Relaxed structures from a DFT study of the recoil ejection of Au from the surface of bare Au(111)

They can include metastable forms, forms that only their symmetry keeps from distorting, and reference structures, such as a clean host or a free molecule. Many lattices were held, and may come from another functional. Learned potentials proposed many of the starting structures, and made any amorphous part.

A slab (60 Au atoms), relaxed in r2SCAN with the first 24 atoms held:
60
Lattice="10.0437 0 0 -5.0219 8.6981 0 0 0 23.5" pbc="T T F"
Au 3.348 0 2
Au 8.37 0 2
Au 0.837 1.45 2
Au 5.859 1.45 2
Au -1.674 2.899 2
Au 3.348 2.899 2
Au 0.837 4.349 2
Au 5.859 4.349 2
Au -1.674 5.799 2
Au 3.348 5.799 2
Au -4.185 7.248 2
Au 0.837 7.248 2
Au 1.674 0 4.367
Au 6.696 0 4.367
Au -0.837 1.45 4.367
Au 4.185 1.45 4.367
Au 1.674 2.899 4.367
Au 6.696 2.899 4.367
Au -0.837 4.349 4.367
Au 4.185 4.349 4.367
Au -3.348 5.799 4.367
Au 1.674 5.799 4.367
Au -0.837 7.248 4.367
Au 4.185 7.248 4.367
Au 0 0 6.753
Au 5.022 0 6.753
Au 2.511 1.449 6.75
Au 7.533 1.449 6.75
Au 0 2.899 6.75
Au 5.022 2.899 6.75
Au -2.511 4.349 6.753
Au 2.511 4.349 6.753
Au 0 5.799 6.75
Au 5.022 5.799 6.75
Au -2.511 7.248 6.75
Au 2.511 7.248 6.75
Au 0.834 1.445 9.139
Au 5.856 1.445 9.139
Au 3.346 2.893 9.139
Au 8.368 2.893 9.139
Au 0.832 4.344 9.139
Au 5.854 4.344 9.139
Au -1.677 5.794 9.139
Au 3.345 5.794 9.139
Au 0.835 7.242 9.139
Au 5.856 7.242 9.139
Au -1.679 8.693 9.139
Au 3.343 8.693 9.139
Au 4.175 1.432 11.57
Au 9.197 1.432 11.57
Au 1.664 2.883 11.569
Au 6.686 2.883 11.569
Au -0.847 4.332 11.57
Au 4.175 4.332 11.57
Au 1.664 5.781 11.57
Au 6.686 5.781 11.57
Au -0.846 7.232 11.569
Au 4.175 7.232 11.569
Au -3.358 8.681 11.57
Au 1.664 8.681 11.57
